Relaxed structures: P63/mmc Mg(10-11) on Pmmn TaNi3(010)

3 cells of Mg(10-11) on 3 of TaNi3(010), with [11-2-3] along [10-1]; the film is strained by +1.1% and +0.7% in the plane and −0.6% along its normal. The learned potential PET-MAD placed the film on the substrate, for up to three pairs of terminations. DFT then relaxed up to 6 Å on each side of the interface, with the rest of the substrate held and the rest of the film rigid, and the same atoms of each slab alone.

The interface (Mg30Ni45Ta15), relaxed in r2SCAN+rVV10:
90
Lattice="4.1985 4.4928 0 -8.397 4.4928 0 0 0 35.84" pbc="T T F"
Ni -0.003 0.766 6.528
Ni -4.201 5.259 6.528
Ni -0.003 5.259 6.528
Ta -6.298 3.852 6.638
Ta -2.099 3.852 6.638
Ta 2.099 3.852 6.638
Ni -2.101 1.552 7.717
Ni -4.2 2.939 7.721
Ni -0.002 2.939 7.721
Ni -6.3 6.045 7.717
Ni -2.101 6.045 7.717
Ni -4.2 7.432 7.721
Ta -0.004 0.681 8.983
Ni -6.301 3.685 9.01
Ni -2.102 3.685 9.01
Ni 2.096 3.685 9.01
Ta -4.203 5.174 8.983
Ta -0.004 5.174 8.983
Ni -2.1 1.541 10.284
Ni -4.199 2.96 10.271
Ni -0.001 2.96 10.271
Ni -6.298 6.033 10.284
Ni -2.1 6.033 10.284
Ni -4.199 7.453 10.271
Ni 0 0.814 11.537
Ta -6.298 3.817 11.537
Ta -2.099 3.817 11.537
Ta 2.099 3.817 11.537
Ni -4.199 5.306 11.537
Ni 0 5.306 11.537
Ni -2.098 1.538 12.796
Ni -4.196 2.96 12.802
Ni -0.003 2.962 12.803
Ni -6.301 6.029 12.788
Ni -2.097 6.028 12.787
Ni -4.197 7.454 12.796
Ni -6.297 3.682 14.049
Ni 2.102 3.683 14.043
Ta 0 0.684 14.084
Ni -2.099 3.683 14.067
Ta -4.196 5.171 14.07
Ta 0.002 5.176 14.079
Ni -2.097 1.544 15.312
Ni -4.194 2.97 15.312
Ni -0.008 2.973 15.309
Ni -6.299 6.036 15.283
Ni -2.094 6.024 15.277
Ni -4.19 7.461 15.298
Ta 2.101 3.792 16.537
Ni 0.008 0.869 16.636
Ta -6.294 3.836 16.562
Ta -2.1 3.79 16.617
Ni -4.197 5.342 16.602
Ni -0.002 5.324 16.619
Ni -2.121 6.088 17.692
Ni -2.09 1.446 17.802
Ni -4.197 2.991 17.833
Ni -6.271 6.057 17.775
Ni -4.179 7.576 17.827
Ni -0.009 3.025 17.851
Mg -0.201 5.291 19.245
Mg -4.145 5.391 19.181
Mg 0.137 0.978 19.373
Mg 2.153 3.48 19.497
Mg -2.034 7.769 19.576
Mg -2.262 3.042 19.686
Mg -0.1 3.421 21.834
Mg -5.88 6.062 21.773
Mg -2.818 5.052 21.91
Mg 2.386 5.228 22.114
Mg -0.328 6.87 22.122
Mg -3.422 8.068 22.21
Mg 0.49 1.557 24.25
Mg -2.309 3.055 24.25
Mg -5.108 4.553 24.25
Mg 0.391 4.741 24.65
Mg -2.408 6.239 24.65
Mg -5.207 7.736 24.65
Mg -1.531 1.145 26.637
Mg -4.33 2.643 26.637
Mg -7.129 4.14 26.637
Mg 1.174 2.829 27.068
Mg -1.625 4.327 27.068
Mg -4.424 5.824 27.068
Mg 3.455 3.735 29.079
Mg 0.656 5.233 29.079
Mg -2.143 6.73 29.079
Mg -0.857 2.391 29.434
Mg -3.656 3.888 29.434
Mg -6.455 5.386 29.434

The strained slab of P63/mmc Mg(10-11) alone (Mg30), relaxed in r2SCAN+rVV10:
30
Lattice="4.1985 4.4928 0 -8.397 4.4928 0 0 0 23.04" pbc="T T F"
Mg 1.734 3.925 6.506
Mg -1.065 5.423 6.506
Mg -3.864 6.92 6.506
Mg 0.209 1.067 6.853
Mg -2.59 2.564 6.853
Mg -5.389 4.062 6.853
Mg -0.306 3.474 8.861
Mg -3.105 4.972 8.861
Mg -5.904 6.469 8.861
Mg 2.396 5.165 9.296
Mg -0.403 6.663 9.296
Mg -3.202 8.16 9.296
Mg 0.486 1.583 11.318
Mg -2.313 3.08 11.318
Mg -5.112 4.578 11.318
Mg 0.387 4.767 11.718
Mg -2.412 6.264 11.718
Mg -5.211 7.762 11.718
Mg -1.535 1.17 13.705
Mg -4.334 2.668 13.705
Mg -7.133 4.165 13.705
Mg 1.17 2.854 14.136
Mg -1.629 4.352 14.136
Mg -4.428 5.85 14.136
Mg 3.451 3.76 16.147
Mg 0.652 5.258 16.147
Mg -2.147 6.756 16.147
Mg -0.861 2.416 16.502
Mg -3.66 3.914 16.502
Mg -6.459 5.411 16.502

The interface (Mg30Ni45Ta15), relaxed in r2SCAN+rVV10:
90
Lattice="4.1985 4.4928 0 -8.397 4.4928 0 0 0 38.4" pbc="T T F"
Ni -4.196 2.906 7.499
Ni 0.002 2.906 7.499
Ni -4.196 7.399 7.499
Ni 0 0.746 8.428
Ni -4.198 5.239 8.428
Ni 0 5.239 8.428
Ta -6.295 3.84 8.556
Ta -2.097 3.84 8.556
Ta 2.101 3.84 8.556
Ni -2.098 1.55 9.703
Ni -6.297 6.043 9.703
Ni -2.098 6.043 9.703
Ni -4.197 2.914 9.818
Ni 0.001 2.915 9.818
Ni -4.197 7.407 9.818
Ta -0.001 0.677 10.976
Ni -6.299 3.688 11
Ni -2.1 3.688 11
Ni 2.098 3.688 11
Ta -4.2 5.169 10.976
Ta -0.001 5.169 10.976
Ni -2.099 1.536 12.269
Ni -4.199 2.959 12.269
Ni -0.001 2.959 12.269
Ni -6.298 6.029 12.269
Ni -2.1 6.029 12.269
Ni -4.199 7.452 12.269
Ni 0 0.814 13.525
Ta -6.298 3.817 13.525
Ta -2.099 3.817 13.525
Ta 2.099 3.817 13.525
Ni -4.199 5.306 13.525
Ni 0 5.306 13.525
Ni -2.086 1.536 14.784
Ni 0.005 2.948 14.788
Ni -4.197 2.955 14.778
Ni -6.302 6.029 14.8
Ni -2.102 6.033 14.773
Ni -4.204 7.454 14.794
Ni -6.303 3.693 16.039
Ni -2.097 3.695 16.03
Ta 0.011 5.16 16.048
Ta 0.009 0.675 16.107
Ni 2.109 3.684 16.061
Ta -4.211 5.165 16.062
Ni -2.075 1.57 17.329
Ni -4.19 2.922 17.254
Ni 0.02 2.936 17.268
Ni -2.111 6.037 17.284
Ni -4.206 7.42 17.28
Ni -6.306 6.055 17.404
Ta -6.282 3.76 18.498
Ta -2.077 3.862 18.48
Ta 2.118 3.901 18.53
Ni -4.228 5.205 18.59
Ni 0.001 5.263 18.559
Ni 0.036 0.743 18.735
Ni -4.151 2.851 19.676
Ni 0.05 2.94 19.66
Ni -4.1 7.262 19.68
Mg -6.364 6.075 20.541
Mg -3.692 4.918 21.043
Mg 0.081 5.101 21.08
Mg -1.916 2.646 21.238
Mg 3.576 4.506 21.302
Mg -2.043 7.387 21.377
Mg 0.907 3.117 23.192
Mg -4.547 6.463 23.384
Mg -1.766 4.807 23.522
Mg -4.292 3.041 23.705
Mg -7.083 4.616 23.828
Mg -1.654 1.362 23.892
Mg 3.12 3.633 25.838
Mg 0.321 5.131 25.838
Mg -2.478 6.628 25.838
Mg 0.42 1.947 26.238
Mg -2.379 3.444 26.238
Mg -5.178 4.942 26.238
Mg -1.857 1.05 28.225
Mg -4.656 2.548 28.225
Mg -7.455 4.045 28.225
Mg -0.363 3.859 28.656
Mg -3.162 5.356 28.656
Mg -5.961 6.854 28.656
Mg 0.155 1.455 30.667
Mg -2.644 2.953 30.667
Mg -5.443 4.45 30.667
Mg 1.668 4.297 31.022
Mg -1.131 5.795 31.022
Mg -3.93 7.293 31.022

The interface (Mg30Ni45Ta15), relaxed in r2SCAN+rVV10:
90
Lattice="4.1985 4.4928 0 -8.397 4.4928 0 0 0 36" pbc="T T F"
Ni -2.099 1.518 6.542
Ni -4.202 2.921 6.524
Ni -0.003 2.921 6.524
Ni -6.298 6.011 6.542
Ni -2.099 6.011 6.542
Ni -4.202 7.414 6.524
Ni -6.299 3.682 7.589
Ni -2.101 3.682 7.589
Ni 2.098 3.682 7.589
Ta 0.001 0.685 7.683
Ta -4.197 5.178 7.683
Ta 0.001 5.178 7.683
Ni -4.199 2.965 8.95
Ni -0.001 2.965 8.95
Ni -4.199 7.457 8.95
Ni -2.1 1.536 8.963
Ni -6.298 6.028 8.963
Ni -2.1 6.028 8.963
Ni -0.002 0.811 10.184
Ta -6.299 3.814 10.154
Ta -2.101 3.814 10.154
Ta 2.098 3.814 10.154
Ni -4.2 5.304 10.184
Ni -0.002 5.304 10.184
Ni -2.099 1.537 11.435
Ni -4.199 2.956 11.44
Ni 0 2.956 11.44
Ni -6.298 6.03 11.435
Ni -2.099 6.03 11.435
Ni -4.199 7.449 11.44
Ta 0.002 0.67 12.687
Ni -6.296 3.688 12.705
Ni -2.099 3.682 12.699
Ni 2.097 3.68 12.707
Ta -4.197 5.166 12.684
Ta 0.001 5.163 12.685
Ni -4.199 7.45 13.949
Ni -2.099 1.529 13.958
Ni -4.2 2.959 13.959
Ni -0.002 2.951 13.956
Ni -6.299 6.027 13.971
Ni -2.095 6.035 13.963
Ni -0.003 0.787 15.186
Ni -4.199 5.295 15.177
Ni 0.002 5.297 15.18
Ta -6.291 3.804 15.281
Ta -2.102 3.812 15.25
Ta 2.093 3.789 15.276
Ni -2.107 1.554 16.472
Ni -4.194 2.94 16.524
Ni -0.015 2.909 16.499
Ni -6.323 6.015 16.522
Ni -2.067 6.047 16.507
Ni -4.191 7.433 16.473
Ta -0.082 0.612 17.583
Ta 0.053 5.096 17.562
Ta -4.177 5.2 17.55
Ni -2.107 3.729 17.793
Ni 2.108 3.586 17.916
Ni -6.292 3.707 17.894
Mg -4.088 3.069 19.428
Mg -0.347 2.961 19.552
Mg -6.29 5.755 19.57
Mg -2.022 5.488 19.693
Mg -4.002 7.677 19.743
Mg 1.914 5.056 19.965
Mg -0.064 1.098 22.01
Mg -5.789 3.866 21.951
Mg -2.746 2.753 22.093
Mg 2.432 2.87 22.333
Mg -0.28 4.593 22.305
Mg -3.305 5.799 22.394
Mg 1.962 5.259 24.425
Mg -0.837 6.756 24.425
Mg -3.636 8.254 24.425
Mg 0.463 2.452 24.825
Mg -2.336 3.95 24.825
Mg -5.135 5.447 24.825
Mg 2.739 3.349 26.812
Mg -0.06 4.846 26.812
Mg -2.859 6.344 26.812
Mg -1.553 2.038 27.242
Mg -4.352 3.535 27.242
Mg -7.151 5.033 27.242
Mg 0.728 2.944 29.253
Mg -2.071 4.441 29.253
Mg -4.87 5.939 29.253
Mg 3.413 4.594 29.609
Mg 0.614 6.092 29.609
Mg -2.185 7.59 29.609
